Relaxed structures from a DFT study of interstitial H in amorphous In-Zn oxide (In:Zn = 1:3)

They can include metastable forms and reference structures, such as a clean host or a free molecule. Learned potentials proposed many of the starting structures, and made any amorphous part.

A periodic cell (HIn18O81Zn54, charge +1), relaxed in r2SCAN:
154
Lattice="12.3963 0 0 0 12.3963 0 0 0 12.3963" pbc="T T T"
Zn 5.51 2.018 0.132
In 10.164 6.797 0.143
O 2.556 4.504 0.158
O 1.76 7.239 0.206
O 11.143 8.721 0.22
O 10.414 2.095 0.255
O 1.575 1.464 0.358
Zn 7.254 4.436 0.385
Zn 5.192 11.264 0.467
O 9.086 5.055 0.606
Zn 7.275 8.781 0.664
Zn 3.328 8.176 0.922
Zn 0.644 5.687 1.008
O 1.239 10.25 1.108
Zn 12.255 2.035 1.202
Zn 8.686 2.196 1.158
O 4.659 6.647 1.222
O 4.672 0.646 1.346
O 5.695 3.714 1.364
Zn 12.233 11.547 1.377
O 8.77 8.079 1.525
O 6.606 10.364 1.587
Zn 2.777 0.937 1.83
O 12.048 3.865 1.808
In 3.794 4.684 1.769
In 8.483 11.204 1.85
O 11.397 6.577 2.036
Zn 10.591 8.971 2.072
O 7.915 0.709 2.188
O 10.477 10.939 2.298
In 10.199 4.653 2.38
O 1.919 5.465 2.644
O 12.154 0.653 2.667
Zn 5.948 0.633 2.788
O 8.575 3.377 2.784
O 3.36 8.481 2.835
H 6.507 9.48 2.872
Zn 2.026 9.962 2.917
O 6.832 6.082 3.119
O 2.318 2.408 3.202
Zn 0.945 3.887 3.283
In 5.138 7.307 3.256
O 2.351 11.91 3.28
In 6.465 4.034 3.47
In 8.367 7.395 3.557
O 6.595 8.854 3.671
O 4.415 4.461 3.767
Zn 8.414 1.739 3.863
O 10.084 8.598 3.911
Zn 10.844 12.121 3.857
O 0.844 8.589 3.99
O 6.494 2.034 4.068
O 9.811 5.75 4.126
In 2.222 6.951 4.066
In 11.569 7.072 4.184
In 1.091 1.037 4.288
O 5.596 11.812 4.288
Zn 3.553 3.023 4.668
Zn 3.713 11.678 4.672
O 9.906 1.117 4.841
O 12.395 2.965 4.796
O 8.548 11.047 4.793
O 4.056 6.939 5.027
Zn 6.721 10.442 4.97
O 0.673 5.94 5.199
O 11.837 11.015 5.312
O 3.962 1.233 5.454
Zn 8.479 5.164 5.52
Zn 5.866 0.966 5.618
In 10.086 9.868 5.631
O 2.948 10.164 5.581
O 6.618 4.418 5.705
O 8.161 7.083 5.713
Zn 10.744 2.606 5.796
In 0.946 9.538 5.932
Zn 8.712 0.144 6.135
Zn 0.83 4.132 6.125
Zn 5.054 5.464 6.23
O 11.477 8.071 6.213
O 1.207 0.682 6.318
O 2.679 3.561 6.405
O 9.292 3.752 6.492
In 3.926 8.686 6.645
O 5.903 9.843 6.636
O 7.271 1.146 6.866
Zn 9.812 7.274 6.859
Zn 7.426 3.088 6.982
O 1.957 7.951 7.14
In 7.062 8.145 7.135
Zn 12.226 12.007 7.14
In 2.945 1.417 7.232
Zn 0.359 6.683 7.16
O 5.2 7.185 7.21
O 8.977 9.069 7.258
O 10.045 11.73 7.345
O 11.101 2.312 7.758
O 0.043 4.792 7.825
O 0.998 10.466 7.917
Zn 10.485 4.254 8.071
O 4.212 0.004 8.327
Zn 2.775 4.254 8.275
O 4.642 4.754 8.277
Zn 5.564 10.888 8.302
O 9.812 6.147 8.354
Zn 9.127 10.516 8.563
Zn 10.34 0.79 8.653
Zn 0.307 2.312 8.787
Zn 2.667 11.116 8.848
O 2.245 2.35 8.938
O 7.185 3.625 8.875
Zn 1.479 8.589 8.946
O 4.034 9.635 8.853
Zn 5.079 6.521 9.011
O 7.039 7.16 8.995
O 0.014 7.308 9.101
O 12.165 0.198 9.174
O 7.31 10.392 9.331
Zn 10.609 7.765 9.499
In 8.264 5.607 9.741
O 10.524 9.763 9.72
Zn 12.257 10.695 9.652
Zn 5.436 3.834 9.813
Zn 0.202 5.516 9.847
O 2.031 4.899 9.935
O 9.003 0.613 10.05
O 9.714 3.979 10.053
Zn 4.26 0.643 10.232
In 8.25 2.514 10.219
Zn 7.635 8.596 10.182
O 4.143 7.073 10.581
Zn 4.49 9.033 10.645
O 1.228 9.594 10.589
O 2.476 12.166 10.564
O 0.164 2.625 10.741
O 9.139 7.382 10.776
Zn 7.48 11.727 10.785
O 4.415 2.537 10.898
Zn 0.678 0.622 11.036
O 6.564 5.168 11.066
In 2.255 3.011 11.151
Zn 2.647 6.095 11.306
O 5.75 12.295 11.272
Zn 11.046 3.694 11.529
O 6.283 8.458 11.546
Zn 10.376 10.148 11.61
Zn 10.11 0.441 11.716
O 11.772 5.534 11.671
Zn 5.587 6.616 11.9
Zn 2.284 10.793 11.898
O 11.713 11.764 11.87
O 7.419 2.463 12.088
O 8.843 11.225 12.14
Zn 0.624 8.712 12.255
O 3.924 9.828 12.343

A periodic cell (HIn18O81Zn54, charge +1), relaxed in HSE06:
154
Lattice="12.3963 0 0 0 12.3963 0 0 0 12.3963" pbc="T T T"
Zn 5.495 2.057 0.141
In 10.163 6.792 0.14
O 2.6 4.494 0.16
O 1.764 7.238 0.203
O 11.134 8.709 0.219
O 10.412 2.096 0.256
O 1.574 1.473 0.37
Zn 7.259 4.449 0.383
Zn 5.202 11.273 0.448
O 9.094 5.064 0.621
Zn 7.274 8.785 0.675
Zn 3.329 8.175 0.929
Zn 0.634 5.713 1.025
O 1.234 10.242 1.114
Zn 12.249 2.033 1.223
Zn 8.687 2.215 1.162
O 4.676 6.659 1.232
O 4.682 0.657 1.339
O 5.695 3.743 1.367
Zn 12.224 11.535 1.384
O 8.762 8.052 1.528
O 6.631 10.379 1.579
Zn 2.783 0.942 1.842
O 12.031 3.867 1.826
In 3.802 4.713 1.775
In 8.492 11.234 1.79
O 11.392 6.584 2.046
Zn 10.564 8.956 2.07
O 7.929 0.713 2.185
O 10.452 10.926 2.295
In 10.196 4.665 2.383
O 1.925 5.473 2.641
O 12.147 0.636 2.684
Zn 5.958 0.621 2.786
O 8.574 3.394 2.785
O 3.358 8.474 2.839
H 6.522 9.484 2.86
Zn 2.026 9.96 2.921
O 2.302 2.401 3.216
O 6.816 6.087 3.151
Zn 0.942 3.893 3.284
In 5.136 7.321 3.263
O 2.347 11.913 3.29
In 6.446 4.037 3.467
In 8.364 7.383 3.556
O 6.595 8.856 3.648
O 4.405 4.445 3.759
Zn 8.412 1.755 3.856
O 10.075 8.578 3.915
Zn 10.828 12.104 3.865
O 6.489 2.043 4.046
O 0.847 8.58 4.005
O 9.808 5.755 4.119
In 2.219 6.951 4.065
In 11.569 7.069 4.186
In 1.083 1.041 4.286
O 5.591 11.813 4.289
Zn 3.539 3.017 4.673
Zn 3.706 11.684 4.686
O 9.895 1.114 4.838
O 0 2.96 4.804
O 8.552 11.027 4.838
O 4.05 6.94 5.015
Zn 6.716 10.44 4.959
O 0.674 5.936 5.176
O 11.819 10.979 5.322
O 3.959 1.231 5.471
Zn 8.463 5.153 5.498
Zn 5.866 0.981 5.599
In 10.081 9.837 5.624
O 2.947 10.151 5.584
O 6.613 4.407 5.698
O 8.148 7.078 5.71
Zn 10.742 2.594 5.801
In 0.95 9.534 5.932
Zn 8.721 0.134 6.146
Zn 0.828 4.135 6.127
Zn 5.064 5.465 6.234
O 11.467 8.045 6.205
O 1.204 0.663 6.303
O 2.67 3.549 6.413
O 9.298 3.763 6.489
In 3.92 8.68 6.642
O 5.901 9.825 6.628
O 7.274 1.154 6.843
Zn 9.796 7.256 6.847
Zn 7.442 3.089 6.992
O 1.953 7.956 7.127
In 7.06 8.142 7.126
Zn 12.22 11.995 7.138
In 2.925 1.41 7.226
Zn 0.354 6.687 7.154
O 5.197 7.192 7.2
O 8.978 9.055 7.248
O 10.057 11.743 7.365
O 11.108 2.321 7.765
O 0.043 4.806 7.82
O 0.997 10.46 7.915
Zn 10.487 4.261 8.065
O 4.196 0.003 8.319
Zn 2.785 4.233 8.288
O 4.643 4.757 8.284
Zn 5.554 10.877 8.29
O 9.807 6.154 8.359
Zn 9.143 10.499 8.549
Zn 10.345 0.8 8.658
Zn 0.309 2.295 8.806
O 2.251 2.337 8.936
O 7.198 3.623 8.888
Zn 1.465 8.593 8.936
O 4.032 9.63 8.853
Zn 2.671 11.116 8.856
Zn 5.084 6.524 9.002
O 7.046 7.16 8.978
O 0.017 7.307 9.104
O 12.17 0.204 9.181
O 7.322 10.389 9.313
Zn 10.609 7.763 9.497
Zn 12.261 10.701 9.649
In 8.27 5.62 9.739
O 10.532 9.76 9.719
Zn 5.446 3.834 9.811
Zn 0.214 5.522 9.846
O 2.033 4.887 9.948
O 9.001 0.656 10.052
O 9.712 3.998 10.065
Zn 4.256 0.644 10.227
In 8.258 2.545 10.244
Zn 7.63 8.591 10.172
O 4.149 7.07 10.579
Zn 4.491 9.028 10.65
O 1.223 9.592 10.589
O 2.475 12.159 10.575
Zn 7.489 11.741 10.746
O 0.179 2.63 10.754
O 9.14 7.376 10.78
O 4.41 2.539 10.895
Zn 0.691 0.624 11.052
O 6.58 5.182 11.063
In 2.257 3.018 11.162
O 5.751 12.272 11.241
Zn 2.662 6.083 11.317
Zn 11.054 3.7 11.535
O 6.295 8.461 11.547
Zn 10.391 10.146 11.607
Zn 10.123 0.449 11.698
O 11.773 5.542 11.679
Zn 5.589 6.628 11.892
Zn 2.283 10.773 11.896
O 11.715 11.766 11.875
O 7.416 2.478 12.094
O 8.853 11.231 12.108
Zn 0.62 8.708 12.257
O 3.928 9.827 12.345

A periodic cell (In18O81Zn54), relaxed in r2SCAN:
153
Lattice="12.3963 0 0 0 12.3963 0 0 0 12.3963" pbc="T T T"
Zn 5.498 2.048 0.126
O 10.419 2.099 0.249
O 2.577 4.523 0.16
In 10.129 6.806 0.162
O 1.771 7.251 0.204
O 11.132 8.725 0.229
O 1.573 1.474 0.358
Zn 7.259 4.449 0.405
Zn 5.172 11.312 0.408
O 9.107 5.023 0.593
Zn 3.341 8.197 0.922
Zn 7.119 8.796 0.894
Zn 0.64 5.698 1
O 1.231 10.254 1.106
Zn 12.248 2.026 1.204
Zn 8.693 2.194 1.158
O 4.674 6.681 1.231
O 4.659 0.68 1.329
O 5.684 3.727 1.352
Zn 12.206 11.53 1.379
O 8.74 8.047 1.526
O 6.555 10.503 1.523
Zn 2.774 0.946 1.834
O 12.054 3.859 1.805
In 3.811 4.728 1.779
In 8.451 11.192 1.826
O 11.396 6.567 2.033
Zn 10.531 8.958 2.075
O 7.936 0.712 2.189
O 10.448 10.927 2.29
In 10.204 4.645 2.384
O 1.916 5.469 2.635
O 12.123 0.64 2.667
Zn 5.962 0.59 2.757
O 8.589 3.362 2.789
O 3.361 8.496 2.834
Zn 2.019 9.963 2.915
O 6.843 6.016 3.069
O 2.291 2.391 3.211
Zn 0.948 3.887 3.28
In 5.209 7.392 3.261
O 2.336 11.911 3.276
In 6.453 4.012 3.473
In 8.351 7.361 3.603
O 4.4 4.425 3.776
O 6.715 8.677 3.813
Zn 8.409 1.727 3.866
O 10.097 8.567 3.92
Zn 10.795 12.107 3.853
In 2.245 6.957 4.048
O 0.85 8.583 3.99
O 6.485 2.012 4.054
O 9.84 5.717 4.143
In 11.581 7.058 4.185
In 1.059 1.022 4.285
O 5.589 11.808 4.277
Zn 3.546 2.991 4.666
Zn 6.695 10.335 4.742
Zn 3.709 11.672 4.659
O 12.383 2.965 4.793
O 8.546 11.051 4.783
O 9.896 1.11 4.858
O 4.072 6.934 5.004
O 0.7 5.936 5.194
O 11.828 11.005 5.31
O 3.956 1.213 5.453
Zn 8.496 5.118 5.526
Zn 5.869 0.926 5.602
In 10.072 9.857 5.611
O 2.938 10.166 5.575
O 6.615 4.397 5.705
Zn 10.741 2.594 5.803
O 8.229 7.01 5.789
In 0.942 9.527 5.936
Zn 8.679 0.113 6.134
Zn 0.828 4.128 6.119
Zn 5.067 5.48 6.191
O 11.507 8.065 6.222
O 1.185 0.676 6.317
O 2.669 3.538 6.409
O 9.287 3.719 6.522
In 3.954 8.693 6.613
O 5.911 9.864 6.593
O 7.252 1.132 6.871
Zn 9.851 7.27 6.893
Zn 7.407 3.07 6.988
O 1.985 7.954 7.144
In 7.075 8.166 7.085
Zn 12.206 11.994 7.138
In 2.929 1.406 7.224
Zn 0.39 6.683 7.162
O 5.22 7.187 7.188
O 8.998 9.07 7.252
O 10.038 11.738 7.354
O 11.121 2.316 7.762
O 0.057 4.798 7.823
O 1.001 10.466 7.919
Zn 10.496 4.246 8.085
O 4.202 0.001 8.309
Zn 2.779 4.251 8.273
O 4.637 4.771 8.274
Zn 5.575 10.88 8.263
O 9.852 6.139 8.386
Zn 10.335 0.802 8.648
Zn 9.126 10.507 8.566
Zn 0.319 2.301 8.795
Zn 2.679 11.109 8.848
O 2.254 2.346 8.942
O 7.176 3.633 8.874
Zn 1.504 8.595 8.948
O 4.051 9.636 8.861
Zn 5.098 6.543 8.992
O 7.051 7.197 8.987
O 0.038 7.314 9.106
O 12.162 0.202 9.177
O 7.313 10.387 9.341
Zn 10.633 7.764 9.522
In 8.267 5.626 9.73
O 10.532 9.763 9.722
Zn 12.26 10.701 9.656
Zn 5.431 3.861 9.811
O 2.038 4.905 9.937
Zn 0.207 5.521 9.852
O 8.999 0.635 10.039
O 9.708 3.978 10.055
Zn 4.248 0.672 10.2
In 8.234 2.527 10.228
Zn 7.625 8.598 10.239
O 4.168 7.075 10.576
O 1.221 9.592 10.593
O 2.474 12.171 10.558
O 0.166 2.64 10.744
Zn 4.533 9.034 10.653
O 9.149 7.383 10.776
Zn 7.477 11.73 10.785
O 4.407 2.561 10.888
Zn 0.68 0.629 11.041
O 6.58 5.174 11.068
In 2.254 3.027 11.162
O 5.747 12.344 11.223
Zn 2.666 6.108 11.304
Zn 11.036 3.71 11.536
O 6.304 8.46 11.625
Zn 10.366 10.148 11.612
Zn 10.112 0.45 11.703
O 11.77 5.547 11.672
Zn 5.609 6.623 11.908
Zn 2.272 10.795 11.89
O 11.719 11.769 11.867
O 7.417 2.473 12.099
O 8.863 11.263 12.12
Zn 0.614 8.711 12.264
O 3.917 9.843 12.323

A periodic cell (HIn18O81Zn54, charge -1), relaxed in r2SCAN:
154
Lattice="12.3963 0 0 0 12.3963 0 0 0 12.3963" pbc="T T T"
O 3.901 9.766 0.042
In 10.13 6.769 0.138
Zn 5.418 2.196 0.186
O 2.551 4.544 0.188
O 1.734 7.239 0.221
O 11.099 8.703 0.197
O 10.411 2.1 0.302
Zn 7.309 4.387 0.275
O 1.561 1.488 0.358
O 9.128 4.974 0.549
Zn 5.242 11.085 0.654
Zn 7.195 8.668 0.773
Zn 0.633 5.674 1.018
Zn 3.286 8.139 1.024
Zn 8.634 2.138 1.088
O 1.231 10.235 1.138
Zn 12.229 2.044 1.193
O 4.687 0.648 1.259
O 5.723 3.818 1.303
O 4.695 6.717 1.263
Zn 12.187 11.498 1.383
O 8.741 7.989 1.594
Zn 2.777 0.932 1.807
O 12.072 3.881 1.814
In 3.806 4.791 1.789
O 6.589 10.198 1.782
In 8.447 11.087 1.897
O 11.382 6.575 2.035
Zn 10.562 8.863 2.076
O 7.94 0.639 2.168
O 10.465 10.839 2.311
In 10.196 4.619 2.36
O 12.074 0.629 2.647
Zn 5.984 0.646 2.7
O 8.569 3.337 2.73
O 1.92 5.509 2.691
O 3.398 8.501 2.938
Zn 2 9.933 2.943
O 6.848 6.075 3.083
O 2.24 2.365 3.179
O 2.32 11.905 3.234
Zn 0.961 3.91 3.289
In 5.244 7.456 3.355
In 6.486 4.041 3.45
O 4.429 4.223 3.658
In 8.356 7.34 3.719
Zn 8.459 1.706 3.807
Zn 10.791 12.047 3.848
O 10.106 8.515 3.94
O 6.545 2.014 4.029
O 0.86 8.545 4.015
In 1.013 1.011 4.239
O 9.85 5.645 4.151
In 2.278 6.943 4.196
In 11.584 7.006 4.224
O 5.562 11.812 4.171
O 6.688 8.554 4.43
Zn 3.482 2.98 4.647
Zn 3.683 11.7 4.623
O 8.576 11.03 4.746
O 9.9 1.078 4.849
O 12.357 2.976 4.773
Zn 6.68 10.427 4.808
O 4.143 6.609 4.905
O 0.686 5.915 5.249
O 11.839 10.966 5.285
O 3.923 1.211 5.405
Zn 5.822 0.942 5.488
Zn 8.534 5.05 5.589
In 10.105 9.814 5.607
O 2.943 10.223 5.578
O 6.607 4.385 5.691
Zn 10.751 2.555 5.799
O 8.315 6.917 5.892
In 0.962 9.498 5.961
Zn 8.731 0.073 6.131
Zn 0.772 4.11 6.142
Zn 5.074 5.528 6.247
O 1.125 0.681 6.263
O 11.504 8.042 6.26
O 2.624 3.514 6.391
O 9.236 3.579 6.547
O 5.971 10.216 6.813
O 7.157 0.947 6.857
Zn 7.324 2.999 6.945
In 7.05 8.28 6.916
Zn 9.862 7.269 7.03
In 3.988 9.111 6.954
O 5.157 7.432 7.127
O 2.028 7.969 7.071
Zn 12.211 11.964 7.127
In 2.848 1.42 7.169
Zn 0.44 6.708 7.22
O 8.996 9.089 7.222
O 10.099 11.757 7.369
O 11.2 2.289 7.733
O 0.077 4.784 7.863
O 1.01 10.476 7.915
Zn 10.465 4.13 8.143
Zn 6.105 11.797 8.071
O 4.063 0.017 8.188
O 4.588 4.903 8.202
Zn 2.751 4.281 8.251
O 9.948 6.044 8.452
Zn 9.216 10.5 8.596
Zn 10.444 0.818 8.712
Zn 0.362 2.321 8.821
O 7.05 3.615 8.779
O 7.096 7.115 8.837
O 2.292 2.378 8.944
Zn 5.129 6.667 8.922
Zn 2.648 11.212 8.924
Zn 1.686 8.598 9.018
O 3.629 9.474 9.043
O 12.284 0.198 9.202
O 0.162 7.332 9.166
O 7.506 10.298 9.431
Zn 10.722 7.698 9.606
Zn 12.289 10.669 9.642
O 6.34 0.586 9.693
In 8.245 5.503 9.663
O 10.603 9.699 9.74
Zn 5.361 3.951 9.762
Zn 0.2 5.481 9.852
Zn 4.358 0.819 10.025
In 7.856 2.173 10.027
O 9.498 3.736 9.995
O 2.051 4.898 9.954
O 9.157 0.566 10.06
Zn 7.653 8.499 10.128
O 4.179 7.036 10.564
O 2.635 12.235 10.645
O 9.143 7.29 10.749
Zn 4.508 9.005 10.727
O 1.223 9.658 10.666
O 0.137 2.648 10.751
Zn 7.369 11.625 10.831
O 4.389 2.62 10.908
O 6.543 5.16 11.016
Zn 0.709 0.605 11.064
In 2.224 3.041 11.182
Zn 2.647 6.127 11.302
Zn 10.864 3.656 11.443
O 11.709 5.483 11.627
O 6.317 8.405 11.552
Zn 10.333 10.168 11.603
H 5.895 11.576 11.644
Zn 10.092 0.454 11.748
Zn 5.584 6.583 11.914
Zn 2.324 10.805 11.924
O 11.709 11.776 11.891
O 7.343 2.383 12.047
O 8.824 11.236 12.194
Zn 0.596 8.731 12.27

A periodic cell (HIn18O81Zn54, charge -1), relaxed in HSE06:
154
Lattice="12.3963 0 0 0 12.3963 0 0 0 12.3963" pbc="T T T"
O 3.896 9.758 0.044
In 10.13 6.765 0.145
Zn 5.422 2.212 0.185
O 2.591 4.527 0.186
O 1.734 7.23 0.223
O 11.094 8.693 0.208
O 10.42 2.099 0.296
Zn 7.31 4.397 0.276
O 1.563 1.493 0.367
O 9.129 4.987 0.574
Zn 5.235 11.108 0.606
Zn 7.18 8.69 0.809
Zn 0.619 5.69 1.037
Zn 3.29 8.129 1.03
Zn 8.649 2.168 1.09
O 1.225 10.227 1.146
Zn 12.226 2.046 1.211
O 4.7 0.651 1.252
O 5.724 3.827 1.306
O 4.701 6.707 1.274
Zn 12.185 11.494 1.392
O 8.729 7.973 1.595
O 6.617 10.277 1.729
Zn 2.785 0.934 1.815
O 12.047 3.883 1.836
In 3.81 4.794 1.792
In 8.469 11.132 1.818
O 11.374 6.577 2.051
Zn 10.53 8.858 2.082
O 7.959 0.655 2.157
O 10.444 10.838 2.309
In 10.186 4.641 2.377
Zn 6.002 0.614 2.697
O 12.073 0.615 2.669
O 8.577 3.351 2.735
O 1.925 5.503 2.683
O 3.387 8.477 2.942
Zn 2.002 9.925 2.946
O 6.839 6.056 3.114
O 2.232 2.361 3.187
O 2.322 11.904 3.244
Zn 0.951 3.909 3.292
In 6.472 4.031 3.443
In 5.225 7.422 3.369
O 4.424 4.214 3.648
In 8.334 7.348 3.716
Zn 8.462 1.718 3.796
O 10.092 8.503 3.948
Zn 10.779 12.034 3.865
O 6.546 2.015 4.004
O 0.861 8.539 4.032
In 1.016 1.015 4.236
O 9.832 5.667 4.158
In 2.264 6.934 4.184
In 11.575 7.01 4.23
O 5.565 11.805 4.18
O 6.674 8.574 4.309
Zn 3.684 11.698 4.635
Zn 3.475 2.979 4.65
O 12.36 2.97 4.784
Zn 6.691 10.413 4.808
O 8.585 11.013 4.798
O 9.886 1.077 4.853
O 4.117 6.601 4.912
O 0.679 5.909 5.221
O 11.828 10.933 5.298
O 3.922 1.212 5.416
Zn 5.823 0.954 5.459
Zn 8.497 5.066 5.576
In 10.103 9.789 5.608
O 2.95 10.21 5.592
O 6.596 4.369 5.687
Zn 10.743 2.553 5.8
O 8.257 6.942 5.89
In 0.972 9.49 5.962
Zn 8.738 0.064 6.147
Zn 0.77 4.116 6.144
O 1.132 0.665 6.246
Zn 5.079 5.532 6.248
O 11.492 8.013 6.252
O 2.617 3.507 6.396
O 9.238 3.606 6.54
O 7.148 0.95 6.842
O 5.977 10.198 6.816
Zn 7.337 3.005 6.954
Zn 9.836 7.245 6.996
In 7.061 8.301 6.998
In 3.989 9.095 6.953
O 5.174 7.439 7.124
O 2.022 7.969 7.068
Zn 12.216 11.953 7.121
In 2.836 1.419 7.159
Zn 0.428 6.712 7.219
O 9.015 9.077 7.23
O 10.109 11.764 7.386
O 11.208 2.305 7.732
O 0.072 4.798 7.86
O 1.012 10.47 7.91
Zn 6.086 11.839 8.04
Zn 10.459 4.142 8.138
O 4.056 0.029 8.182
O 4.59 4.901 8.21
Zn 2.76 4.263 8.261
O 9.931 6.059 8.45
Zn 9.243 10.487 8.599
Zn 10.459 0.825 8.703
Zn 0.364 2.315 8.831
O 7.063 3.613 8.791
O 2.298 2.366 8.935
Zn 5.126 6.66 8.92
O 7.093 7.117 8.864
Zn 2.661 11.207 8.927
Zn 1.68 8.6 9.009
O 3.633 9.467 9.031
O 12.293 0.201 9.202
O 0.163 7.329 9.171
O 7.534 10.27 9.428
Zn 10.72 7.696 9.6
Zn 12.299 10.67 9.635
O 6.349 0.603 9.684
In 8.253 5.511 9.675
O 10.621 9.694 9.747
Zn 5.374 3.95 9.767
Zn 0.214 5.488 9.856
O 9.165 0.608 10.047
Zn 4.357 0.82 10.023
In 7.862 2.189 10.041
O 9.499 3.758 10.003
O 2.054 4.885 9.965
Zn 7.66 8.49 10.169
O 4.178 7.036 10.566
O 2.633 12.224 10.65
Zn 4.506 9.002 10.732
O 1.219 9.649 10.666
O 0.156 2.65 10.757
O 9.154 7.276 10.761
Zn 7.369 11.625 10.79
O 4.385 2.617 10.905
O 6.553 5.168 11.017
Zn 0.725 0.608 11.067
In 2.228 3.044 11.187
Zn 2.659 6.111 11.316
Zn 10.872 3.662 11.447
H 5.833 11.535 11.542
O 11.709 5.489 11.637
O 6.318 8.403 11.578
Zn 10.362 10.17 11.605
Zn 10.116 0.467 11.716
Zn 5.581 6.59 11.911
Zn 2.317 10.782 11.92
O 11.719 11.78 11.897
O 7.351 2.398 12.049
O 8.839 11.254 12.147
Zn 0.595 8.724 12.276

A periodic cell (In18O81Zn54), relaxed in r2SCAN:
153
Lattice="12.3963 0 0 0 12.3963 0 0 0 12.3963" pbc="T T T"
O 3.92 9.82 0.001
In 10.129 6.772 0.136
Zn 5.425 2.206 0.165
O 2.55 4.547 0.184
O 1.745 7.243 0.206
O 11.1 8.703 0.195
O 1.566 1.488 0.344
O 10.419 2.124 0.313
Zn 7.295 4.407 0.306
O 9.116 4.988 0.561
Zn 7.222 8.69 0.71
Zn 0.639 5.673 1.013
Zn 3.288 8.136 1.001
Zn 5.022 11.053 0.953
Zn 8.65 2.156 1.111
O 1.237 10.228 1.125
O 4.715 0.591 1.227
Zn 12.244 2.056 1.198
O 4.701 6.718 1.24
O 5.71 3.793 1.318
Zn 12.205 11.502 1.392
O 8.732 8.024 1.581
O 6.593 10.254 1.659
Zn 2.757 0.934 1.798
O 12.082 3.888 1.818
In 3.807 4.789 1.787
In 8.454 11.099 1.944
O 11.382 6.576 2.023
Zn 10.57 8.871 2.068
O 7.945 0.654 2.176
O 10.474 10.851 2.311
In 10.202 4.62 2.36
O 12.096 0.634 2.647
Zn 6.005 0.683 2.715
O 8.568 3.344 2.748
O 1.928 5.516 2.68
O 3.424 8.532 2.897
Zn 1.997 9.931 2.94
O 6.852 6.06 3.061
O 2.26 2.369 3.171
O 2.34 11.907 3.21
Zn 0.97 3.918 3.294
In 5.249 7.446 3.328
In 6.484 4.036 3.471
O 4.429 4.241 3.67
In 8.357 7.33 3.697
Zn 8.47 1.717 3.824
Zn 10.813 12.065 3.849
O 10.108 8.506 3.92
O 0.869 8.545 3.999
O 6.552 2.007 4.072
O 5.557 11.799 4.139
In 1.033 1.021 4.243
O 9.855 5.641 4.15
In 2.281 6.948 4.184
In 11.588 6.999 4.211
O 6.696 8.564 4.367
Zn 3.501 2.973 4.649
Zn 3.681 11.696 4.625
O 8.561 11.031 4.71
O 12.364 2.968 4.771
Zn 6.665 10.419 4.829
O 9.899 1.067 4.864
O 4.146 6.64 4.895
O 0.693 5.908 5.233
O 11.837 10.966 5.279
O 3.932 1.198 5.407
Zn 5.828 0.898 5.517
Zn 8.532 5.038 5.587
In 10.099 9.812 5.569
O 2.936 10.215 5.563
O 6.6 4.376 5.703
Zn 10.754 2.552 5.799
O 8.305 6.907 5.869
In 0.954 9.492 5.951
Zn 8.711 0.061 6.128
Zn 0.779 4.107 6.137
Zn 5.064 5.521 6.232
O 11.503 8.037 6.24
O 1.143 0.674 6.264
O 2.631 3.506 6.389
O 9.218 3.558 6.543
O 5.961 10.178 6.798
O 7.131 0.885 6.925
Zn 7.31 2.976 6.947
In 7.043 8.252 6.899
In 3.979 9.075 6.92
Zn 9.862 7.255 7.004
O 5.154 7.406 7.12
O 2.023 7.961 7.057
Zn 12.213 11.965 7.115
In 2.865 1.419 7.174
Zn 0.433 6.7 7.204
O 8.991 9.074 7.18
O 10.088 11.753 7.359
O 11.19 2.29 7.734
O 0.07 4.778 7.854
O 1.013 10.476 7.902
Zn 10.453 4.129 8.134
O 4.104 0.03 8.211
Zn 2.745 4.277 8.246
O 4.582 4.895 8.202
Zn 6.094 11.718 8.151
O 9.936 6.042 8.441
Zn 9.236 10.453 8.548
Zn 10.435 0.807 8.694
Zn 0.357 2.326 8.808
O 7.006 3.535 8.79
O 7.094 7.102 8.828
O 2.287 2.368 8.945
Zn 5.122 6.655 8.916
Zn 2.655 11.21 8.891
Zn 1.684 8.59 9.001
O 3.629 9.475 9.014
O 0.153 7.331 9.147
O 12.264 0.186 9.196
O 7.494 10.303 9.378
Zn 10.719 7.691 9.599
Zn 12.285 10.654 9.613
In 8.248 5.512 9.678
O 10.589 9.698 9.742
Zn 5.339 3.95 9.762
Zn 0.196 5.485 9.838
O 2.044 4.894 9.947
O 6.294 0.434 9.955
O 9.48 3.743 10
O 9.163 0.59 10.078
Zn 4.314 0.808 10.062
In 7.853 2.191 10.079
Zn 7.65 8.498 10.094
O 4.175 7.044 10.557
O 1.209 9.64 10.65
O 2.61 12.222 10.626
O 0.126 2.641 10.744
O 9.136 7.298 10.745
Zn 4.51 9.011 10.686
Zn 7.619 11.659 10.748
O 4.378 2.615 10.913
Zn 0.7 0.608 11.041
O 6.543 5.155 11.019
In 2.21 3.049 11.178
Zn 2.65 6.12 11.291
Zn 10.868 3.667 11.435
O 6.306 8.44 11.51
O 11.705 5.489 11.617
Zn 10.363 10.181 11.61
Zn 10.134 0.483 11.765
Zn 5.589 6.598 11.893
Zn 2.279 10.801 11.898
O 11.714 11.775 11.9
O 7.352 2.395 12.082
O 8.826 11.237 12.21
Zn 0.59 8.715 12.258
